Relaxed structures from a DFT study of interstitial H at the 1/2⟨110⟩ 60° dislocation in Ir (Fm-3m)

They can include metastable forms and reference structures, such as a clean host or a free molecule. Learned potentials proposed many of the starting structures, and made any amorphous part.

The defect in the dipole's cell (HIr630), relaxed in PBEsol with the first 420 atoms held:
631
Lattice="41.2196 0 -0.6772 1.2199 26.5685 0.7014 0 0 8.1259" pbc="T T T"
Ir 24.336 1.26 -0.314
Ir 26.027 3.374 -0.24
Ir 32.51 5.323 -0.163
Ir 27.737 5.492 -0.171
Ir 22.82 5.698 -0.175
Ir 37.247 5.254 -0.142
Ir 34.148 7.5 -0.118
Ir 38.822 7.468 -0.115
Ir 29.502 7.641 -0.119
Ir 24.94 7.872 -0.109
Ir 20.484 8.04 -0.073
Ir 35.735 9.694 -0.085
Ir 40.367 9.702 -0.11
Ir 31.114 9.81 -0.072
Ir 26.536 10.019 -0.053
Ir 16.011 7.983 0.024
Ir 21.998 10.23 -0.01
Ir 28.119 12.183 -0.007
Ir 23.564 12.403 0.025
Ir 17.475 10.246 0.074
Ir 19.005 12.484 0.07
Ir 25.146 14.57 0.064
Ir 15.953 14.682 0.139
Ir 20.551 14.695 0.09
Ir 22.118 16.889 0.12
Ir 12.946 10.178 0.213
Ir 14.444 12.432 0.158
Ir 11.351 14.57 0.23
Ir 23.715 19.074 0.159
Ir 11.497 7.925 0.259
Ir 9.859 12.287 0.304
Ir 23.893 25.694 0.313
Ir 8.376 9.992 0.387
Ir 5.27 12.09 0.448
Ir 6.76 14.384 0.36
Ir 2.274 7.549 0.544
Ir 6.922 7.704 0.468
Ir 3.773 9.811 0.503
Ir 2.463 0.949 0.604
Ir 3.997 3.19 0.607
Ir 0.762 5.301 0.563
Ir 5.506 5.436 0.586
Ir 7.292 1.122 0.678
Ir 8.803 3.365 0.669
Ir 10.305 5.602 0.677
Ir 12.145 1.304 0.775
Ir 17.028 1.386 0.948
Ir 13.699 3.519 0.879
Ir 21.9 1.357 1.022
Ir 18.641 3.585 1.041
Ir 28.447 3.265 1.122
Ir 23.597 3.489 1.104
Ir 15.245 5.711 1.092
Ir 34.88 5.274 1.2
Ir 39.614 5.263 1.228
Ir 30.131 5.398 1.186
Ir 25.317 5.599 1.183
Ir 20.22 5.746 1.175
Ir 36.484 7.469 1.239
Ir 41.159 7.496 1.235
Ir 31.819 7.558 1.235
Ir 27.206 7.746 1.238
Ir 18.258 8.008 1.315
Ir 22.705 7.995 1.259
Ir 33.421 9.737 1.276
Ir 38.051 9.682 1.26
Ir 28.818 9.905 1.289
Ir 24.265 10.141 1.319
Ir 19.733 10.259 1.379
Ir 25.842 12.299 1.363
Ir 21.284 12.469 1.398
Ir 22.851 14.649 1.43
Ir 5.482 23.209 1.39
Ir 6.988 25.452 1.382
Ir 13.752 7.978 1.495
Ir 15.216 10.219 1.49
Ir 16.726 12.467 1.462
Ir 13.652 14.636 1.533
Ir 18.251 14.704 1.465
Ir 24.428 16.827 1.468
Ir 15.171 16.891 1.512
Ir 19.802 16.921 1.481
Ir 12.038 19.034 1.535
Ir 16.707 19.131 1.51
Ir 21.382 19.122 1.511
Ir 8.789 21.141 1.481
Ir 13.537 21.285 1.504
Ir 18.272 21.353 1.531
Ir 10.291 23.387 1.456
Ir 15.081 23.522 1.514
Ir 11.82 25.629 1.454
Ir 12.154 12.372 1.579
Ir 9.054 14.484 1.645
Ir 10.546 16.768 1.584
Ir 7.398 18.868 1.626
Ir 23.007 21.306 1.554
Ir 24.653 23.467 1.613
Ir 19.867 23.557 1.579
Ir 16.652 25.742 1.564
Ir 21.483 25.749 1.647
Ir 9.222 7.81 1.74
Ir 10.664 10.097 1.656
Ir 7.565 12.187 1.735
Ir 5.95 16.577 1.71
Ir 26.309 25.604 1.682
Ir 6.079 9.893 1.807
Ir 4.466 14.286 1.794
Ir 1.602 3.119 1.934
Ir 3.131 5.362 1.928
Ir 4.603 7.618 1.871
Ir 1.461 9.747 1.895
Ir 2.972 12.011 1.86
Ir 4.875 1.031 1.997
Ir 6.399 3.274 1.99
Ir 7.892 5.521 1.958
Ir 9.719 1.218 2.072
Ir 11.224 3.461 2.081
Ir 14.583 1.353 2.225
Ir 19.468 1.397 2.347
Ir 16.165 3.555 2.34
Ir 12.782 5.647 2.277
Ir 24.336 1.26 2.395
Ir 21.138 3.581 2.435
Ir 26.027 3.374 2.469
Ir 32.51 5.323 2.546
Ir 27.737 5.492 2.538
Ir 17.706 5.741 2.507
Ir 22.82 5.698 2.534
Ir 37.247 5.254 2.567
Ir 34.148 7.5 2.59
Ir 38.822 7.468 2.594
Ir 29.502 7.641 2.589
Ir 24.94 7.872 2.6
Ir 20.484 8.04 2.636
Ir 35.735 9.694 2.624
Ir 40.367 9.702 2.598
Ir 31.114 9.81 2.636
Ir 16.011 7.983 2.732
Ir 26.536 10.019 2.656
Ir 21.998 10.23 2.698
Ir 28.119 12.183 2.702
Ir 23.564 12.403 2.733
Ir 17.475 10.246 2.783
Ir 19.005 12.484 2.778
Ir 25.146 14.57 2.772
Ir 15.953 14.682 2.848
Ir 20.551 14.695 2.799
Ir 17.486 16.921 2.847
Ir 22.118 16.889 2.828
Ir 6.395 21.055 2.807
Ir 11.166 21.22 2.848
Ir 7.888 23.301 2.78
Ir 12.688 23.464 2.837
Ir 9.407 25.544 2.772
Ir 12.946 10.178 2.922
Ir 14.444 12.432 2.867
Ir 11.351 14.57 2.938
Ir 12.857 16.839 2.896
Ir 9.711 18.96 2.923
Ir 14.371 19.093 2.871
Ir 19.045 19.142 2.863
Ir 23.715 19.074 2.867
Ir 15.905 21.333 2.87
Ir 20.639 21.343 2.898
Ir 17.475 23.554 2.904
Ir 14.233 25.7 2.857
Ir 11.497 7.925 2.968
Ir 9.859 12.287 3.013
Ir 8.244 16.68 2.993
Ir 22.258 23.529 2.953
Ir 23.893 25.694 3.022
Ir 19.07 25.762 2.969
Ir 8.376 9.992 3.096
Ir 6.76 14.384 3.069
Ir 6.922 7.704 3.177
Ir 3.773 9.811 3.212
Ir 5.27 12.09 3.156
Ir 2.463 0.949 3.312
Ir 3.997 3.19 3.316
Ir 0.762 5.301 3.272
Ir 5.506 5.436 3.295
Ir 2.274 7.549 3.253
Ir 7.292 1.122 3.386
Ir 8.803 3.365 3.377
Ir 10.305 5.602 3.386
Ir 12.145 1.304 3.484
Ir 13.699 3.519 3.587
Ir 17.028 1.386 3.657
Ir 21.9 1.357 3.731
Ir 18.641 3.585 3.749
Ir 28.447 3.265 3.831
Ir 23.597 3.489 3.813
Ir 15.245 5.711 3.801
Ir 34.88 5.274 3.908
Ir 39.614 5.263 3.937
Ir 30.131 5.398 3.894
Ir 25.317 5.599 3.892
Ir 20.22 5.746 3.883
Ir 36.484 7.469 3.947
Ir 41.159 7.496 3.944
Ir 31.819 7.558 3.943
Ir 27.206 7.746 3.947
Ir 18.258 8.008 4.023
Ir 22.705 7.995 3.968
Ir 33.421 9.737 3.985
Ir 38.051 9.682 3.968
Ir 28.818 9.905 3.998
Ir 24.265 10.141 4.028
Ir 19.733 10.259 4.088
Ir 25.842 12.299 4.071
Ir 21.284 12.469 4.106
Ir 22.851 14.649 4.139
Ir 5.482 23.209 4.098
Ir 6.988 25.452 4.091
Ir 13.752 7.978 4.203
Ir 15.216 10.219 4.199
Ir 16.726 12.467 4.17
Ir 13.652 14.636 4.241
Ir 18.251 14.704 4.174
Ir 24.428 16.827 4.177
Ir 15.171 16.891 4.221
Ir 19.802 16.921 4.19
Ir 12.038 19.034 4.244
Ir 16.707 19.132 4.218
Ir 21.382 19.122 4.219
Ir 8.789 21.141 4.19
Ir 13.537 21.285 4.213
Ir 18.272 21.353 4.239
Ir 10.291 23.387 4.164
Ir 15.081 23.522 4.222
Ir 11.82 25.629 4.163
Ir 12.154 12.372 4.288
Ir 10.546 16.768 4.292
Ir 7.398 18.868 4.335
Ir 23.007 21.306 4.263
Ir 24.653 23.467 4.322
Ir 19.867 23.557 4.287
Ir 16.652 25.742 4.273
Ir 9.222 7.81 4.449
Ir 10.664 10.097 4.365
Ir 7.565 12.187 4.444
Ir 9.054 14.484 4.353
Ir 5.95 16.577 4.419
Ir 26.309 25.604 4.39
Ir 21.483 25.749 4.355
Ir 6.079 9.893 4.516
Ir 4.466 14.286 4.503
Ir 1.602 3.119 4.642
Ir 3.131 5.362 4.637
Ir 4.603 7.618 4.579
Ir 1.461 9.747 4.604
Ir 2.972 12.011 4.569
Ir 4.875 1.031 4.705
Ir 6.399 3.274 4.699
Ir 7.892 5.521 4.667
Ir 9.719 1.218 4.78
Ir 11.224 3.461 4.79
Ir 14.583 1.353 4.933
Ir 16.165 3.555 5.048
Ir 12.782 5.647 4.985
Ir 24.336 1.26 5.103
Ir 19.468 1.397 5.056
Ir 21.138 3.581 5.144
Ir 26.027 3.374 5.178
Ir 27.737 5.492 5.246
Ir 17.706 5.741 5.216
Ir 22.82 5.698 5.243
Ir 32.51 5.323 5.254
Ir 37.247 5.254 5.275
Ir 34.148 7.5 5.299
Ir 38.822 7.468 5.302
Ir 29.502 7.641 5.298
Ir 24.94 7.872 5.308
Ir 20.484 8.04 5.344
Ir 35.735 9.694 5.333
Ir 40.367 9.702 5.307
Ir 31.114 9.81 5.345
Ir 16.011 7.983 5.441
Ir 26.536 10.019 5.365
Ir 21.998 10.23 5.407
Ir 28.119 12.183 5.411
Ir 23.564 12.403 5.442
Ir 17.475 10.246 5.492
Ir 19.005 12.484 5.487
Ir 25.146 14.57 5.481
Ir 20.551 14.695 5.508
Ir 22.118 16.889 5.537
Ir 6.395 21.055 5.516
Ir 7.888 23.301 5.489
Ir 12.688 23.464 5.546
Ir 9.407 25.544 5.481
Ir 12.946 10.178 5.63
Ir 14.444 12.432 5.576
Ir 11.351 14.57 5.647
Ir 15.953 14.682 5.556
Ir 12.857 16.839 5.605
Ir 17.486 16.921 5.556
Ir 9.711 18.96 5.631
Ir 14.371 19.093 5.58
Ir 19.045 19.142 5.572
Ir 23.715 19.074 5.576
Ir 11.166 21.22 5.557
Ir 15.905 21.333 5.579
Ir 20.639 21.343 5.607
Ir 17.475 23.554 5.613
Ir 14.233 25.7 5.565
Ir 11.497 7.925 5.676
Ir 9.859 12.287 5.722
Ir 8.244 16.68 5.702
Ir 22.258 23.529 5.662
Ir 23.893 25.694 5.73
Ir 19.07 25.762 5.678
Ir 8.376 9.992 5.804
Ir 6.76 14.384 5.778
Ir 6.922 7.704 5.885
Ir 3.773 9.811 5.921
Ir 5.27 12.09 5.865
Ir 2.463 0.949 6.021
Ir 3.997 3.19 6.024
Ir 0.762 5.301 5.981
Ir 5.506 5.436 6.003
Ir 2.274 7.549 5.961
Ir 7.292 1.122 6.095
Ir 8.803 3.365 6.086
Ir 10.305 5.602 6.094
Ir 12.145 1.304 6.192
Ir 13.699 3.519 6.296
Ir 17.028 1.386 6.366
Ir 21.9 1.357 6.439
Ir 28.447 3.265 6.539
Ir 23.597 3.489 6.521
Ir 18.641 3.585 6.458
Ir 15.245 5.711 6.509
Ir 34.88 5.274 6.617
Ir 39.614 5.263 6.645
Ir 30.131 5.398 6.603
Ir 25.317 5.599 6.6
Ir 20.22 5.746 6.592
Ir 36.484 7.469 6.656
Ir 41.159 7.496 6.652
Ir 31.819 7.558 6.652
Ir 27.206 7.746 6.655
Ir 18.258 8.008 6.732
Ir 22.705 7.995 6.677
Ir 33.421 9.737 6.694
Ir 38.051 9.682 6.677
Ir 28.818 9.905 6.707
Ir 24.265 10.141 6.737
Ir 19.733 10.259 6.796
Ir 25.842 12.299 6.78
Ir 21.284 12.469 6.815
Ir 22.851 14.649 6.848
Ir 5.482 23.209 6.807
Ir 6.988 25.452 6.799
Ir 13.752 7.978 6.912
Ir 15.216 10.219 6.908
Ir 16.726 12.467 6.879
Ir 18.251 14.704 6.882
Ir 24.428 16.827 6.886
Ir 15.171 16.891 6.929
Ir 19.802 16.921 6.899
Ir 16.707 19.132 6.927
Ir 21.382 19.122 6.928
Ir 8.789 21.141 6.899
Ir 13.537 21.285 6.922
Ir 18.272 21.353 6.948
Ir 10.291 23.387 6.873
Ir 15.081 23.522 6.931
Ir 11.82 25.629 6.871
Ir 12.154 12.372 6.997
Ir 13.652 14.636 6.95
Ir 10.546 16.768 7.001
Ir 7.398 18.868 7.043
Ir 12.038 19.034 6.952
Ir 23.007 21.306 6.971
Ir 24.653 23.467 7.03
Ir 19.867 23.557 6.996
Ir 16.652 25.742 6.982
Ir 10.664 10.097 7.074
Ir 9.054 14.484 7.062
Ir 5.95 16.577 7.128
Ir 26.309 25.604 7.099
Ir 21.483 25.749 7.064
Ir 9.222 7.81 7.158
Ir 6.079 9.893 7.224
Ir 7.565 12.187 7.153
Ir 4.466 14.286 7.211
Ir 3.131 5.362 7.346
Ir 4.603 7.618 7.288
Ir 1.461 9.747 7.313
Ir 2.972 12.011 7.277
Ir 4.875 1.031 7.414
Ir 1.602 3.119 7.351
Ir 6.399 3.274 7.407
Ir 7.892 5.521 7.376
Ir 9.719 1.218 7.489
Ir 11.224 3.461 7.498
Ir 14.583 1.353 7.642
Ir 12.782 5.647 7.694
Ir 19.468 1.397 7.765
Ir 16.165 3.555 7.757
Ir 21.138 3.581 7.852
Ir 17.706 5.741 7.925
Ir 6.395 21.055 8.225
Ir 7.888 23.301 8.198
Ir 9.407 25.544 8.19
Ir 12.857 16.839 8.313
Ir 17.486 16.921 8.265
Ir 9.711 18.96 8.34
Ir 14.371 19.093 8.289
Ir 19.045 19.142 8.28
Ir 11.166 21.22 8.266
Ir 15.905 21.333 8.287
Ir 20.639 21.343 8.316
Ir 12.688 23.464 8.254
Ir 17.475 23.554 8.321
Ir 14.233 25.7 8.274
Ir 8.244 16.68 8.411
Ir 22.258 23.529 8.371
Ir 19.07 25.762 8.387
Ir 34.018 0.867 -0.26
Ir 29.184 1.048 -0.292
Ir 38.837 0.844 -0.188
Ir 35.643 3.051 -0.191
Ir 30.854 3.172 -0.224
Ir 40.425 3.066 -0.13
Ir 37.293 11.896 -0.064
Ir 38.828 14.123 -0.053
Ir 40.347 16.367 -0.076
Ir 41.817 18.612 -0.069
Ir 32.692 11.985 -0.032
Ir 34.268 14.157 0.003
Ir 29.712 14.356 0.037
Ir 35.832 16.343 0.027
Ir 31.298 16.523 0.081
Ir 26.731 16.741 0.108
Ir 37.328 18.57 0.094
Ir 32.894 18.681 0.138
Ir 28.348 18.906 0.157
Ir 34.949 20.832 0.177
Ir 30.139 21.056 0.21
Ir 25.373 21.239 0.208
Ir 40.289 20.876 0.282
Ir 36.797 22.967 0.333
Ir 31.874 23.181 0.282
Ir 27.047 23.381 0.269
Ir 28.724 25.504 0.337
Ir 3.667 16.476 0.444
Ir 38.448 25.187 0.434
Ir 33.579 25.291 0.357
Ir 2.174 14.208 0.515
Ir 41.799 23.078 0.48
Ir 0.672 11.95 0.553
Ir 36.423 0.833 1.123
Ir 31.605 0.947 1.074
Ir 26.761 1.154 1.052
Ir 33.253 3.095 1.144
Ir 38.031 3.044 1.189
Ir 34.991 11.923 1.308
Ir 39.592 11.909 1.265
Ir 30.401 12.075 1.335
Ir 36.549 14.114 1.334
Ir 41.107 14.154 1.254
Ir 38.091 16.343 1.338
Ir 3.971 20.987 1.338
Ir 2.135 25.284 1.274
Ir 31.989 14.247 1.375
Ir 27.433 14.469 1.406
Ir 33.561 16.403 1.414
Ir 39.569 18.604 1.385
Ir 29.021 16.638 1.452
Ir 35.113 18.535 1.473
Ir 30.635 18.795 1.505
Ir 26.039 19 1.513
H 36.152 20.846 1.561
Ir 37.931 20.836 1.592
Ir 32.534 20.959 1.565
Ir 27.757 21.154 1.564
Ir 34.309 23.071 1.649
Ir 29.455 23.284 1.63
Ir 36.014 25.197 1.745
Ir 31.145 25.4 1.702
Ir 2.844 18.652 1.847
Ir 39.355 23.047 1.761
Ir 0.05 0.89 1.907
Ir 1.391 16.405 1.884
Ir 40.92 25.246 1.855
Ir 34.018 0.867 2.448
Ir 29.184 1.048 2.416
Ir 1.5 20.937 2.446
Ir 38.839 0.845 2.521
Ir 35.643 3.051 2.517
Ir 30.853 3.173 2.485
Ir 40.425 3.066 2.578
Ir 37.293 11.897 2.644
Ir 40.346 16.368 2.633
Ir 41.816 18.615 2.644
Ir 32.692 11.985 2.677
Ir 38.828 14.124 2.655
Ir 34.268 14.157 2.711
Ir 29.712 14.356 2.745
Ir 35.833 16.339 2.741
Ir 3.05 23.122 2.666
Ir 4.562 25.358 2.694
Ir 31.297 16.523 2.791
Ir 26.731 16.741 2.816
Ir 37.331 18.572 2.794
Ir 32.893 18.679 2.851
Ir 28.347 18.905 2.865
Ir 30.138 21.056 2.921
Ir 25.373 21.239 2.914
Ir 34.96 20.843 2.956
Ir 40.282 20.882 3.001
Ir 36.788 22.973 3.045
Ir 31.872 23.179 2.992
Ir 27.047 23.381 2.977
Ir 28.724 25.504 3.046
Ir 5.107 18.755 3.079
Ir 38.451 25.189 3.138
Ir 33.58 25.289 3.076
Ir 2.174 14.208 3.224
Ir 3.667 16.476 3.153
Ir 41.792 23.08 3.191
Ir 0.672 11.949 3.261
Ir 36.425 0.833 3.831
Ir 31.603 0.949 3.782
Ir 26.761 1.154 3.76
Ir 38.031 3.044 3.897
Ir 33.253 3.095 3.852
Ir 34.991 11.923 4.017
Ir 39.592 11.909 3.974
Ir 30.401 12.075 4.043
Ir 36.55 14.11 4.042
Ir 41.107 14.154 3.963
Ir 38.092 16.342 4.047
Ir 3.967 20.987 4.047
Ir 2.132 25.283 3.983
Ir 31.989 14.246 4.083
Ir 27.433 14.468 4.114
Ir 33.564 16.406 4.123
Ir 39.562 18.614 4.102
Ir 29.02 16.637 4.16
Ir 35.118 18.548 4.184
Ir 30.632 18.794 4.213
Ir 26.039 19 4.222
Ir 37.789 20.847 4.309
Ir 32.538 20.95 4.285
Ir 27.745 21.153 4.274
Ir 29.451 23.282 4.338
Ir 34.309 23.056 4.368
Ir 31.146 25.399 4.411
Ir 39.324 23.031 4.463
Ir 36.017 25.2 4.454
Ir 0.047 0.887 4.616
Ir 1.391 16.405 4.593
Ir 2.843 18.653 4.557
Ir 40.908 25.239 4.564
Ir 29.183 1.048 5.125
Ir 38.844 0.849 5.231
Ir 34.02 0.864 5.158
Ir 35.642 3.052 5.226
Ir 30.854 3.172 5.193
Ir 1.488 20.937 5.153
Ir 40.426 3.067 5.287
Ir 40.347 16.369 5.341
Ir 37.294 11.896 5.353
Ir 32.692 11.985 5.385
Ir 38.827 14.126 5.364
Ir 34.268 14.158 5.42
Ir 35.835 16.334 5.447
Ir 41.815 18.614 5.351
Ir 3.047 23.119 5.375
Ir 4.56 25.357 5.403
Ir 29.713 14.357 5.454
Ir 31.297 16.52 5.499
Ir 26.73 16.741 5.525
Ir 37.329 18.563 5.504
Ir 32.886 18.667 5.555
Ir 28.349 18.907 5.574
Ir 35.201 20.865 5.628
Ir 30.139 21.056 5.628
Ir 25.371 21.239 5.624
Ir 40.263 20.878 5.704
Ir 31.874 23.178 5.699
Ir 27.047 23.381 5.686
Ir 5.108 18.754 5.787
Ir 36.828 22.989 5.756
Ir 33.574 25.296 5.779
Ir 28.724 25.504 5.754
Ir 2.174 14.208 5.932
Ir 3.667 16.475 5.861
Ir 41.788 23.075 5.899
Ir 38.461 25.199 5.851
Ir 0.672 11.949 5.97
Ir 36.426 0.833 6.54
Ir 31.603 0.95 6.492
Ir 26.761 1.154 6.469
Ir 38.031 3.044 6.606
Ir 33.253 3.095 6.561
Ir 34.991 11.923 6.726
Ir 39.592 11.909 6.682
Ir 41.108 14.153 6.67
Ir 2.132 25.281 6.692
Ir 30.402 12.076 6.752
Ir 36.55 14.111 6.752
Ir 31.989 14.246 6.793
Ir 27.433 14.469 6.823
Ir 38.092 16.341 6.756
Ir 33.564 16.407 6.831
Ir 39.561 18.609 6.808
Ir 3.98 20.986 6.757
Ir 29.021 16.637 6.869
Ir 35.115 18.555 6.883
Ir 30.633 18.794 6.922
Ir 26.04 19 6.931
Ir 37.778 20.838 6.994
Ir 32.534 20.95 6.969
Ir 27.746 21.153 6.981
Ir 29.451 23.282 7.046
Ir 34.31 23.067 7.06
Ir 31.145 25.399 7.119
Ir 39.312 23.024 7.172
Ir 36.019 25.198 7.164
Ir 0.045 0.886 7.324
Ir 1.391 16.405 7.301
Ir 2.844 18.652 7.264
Ir 40.904 25.235 7.271
Ir 1.498 20.935 7.857
Ir 3.049 23.12 8.082
Ir 4.561 25.358 8.111
Ir 5.107 18.755 8.496
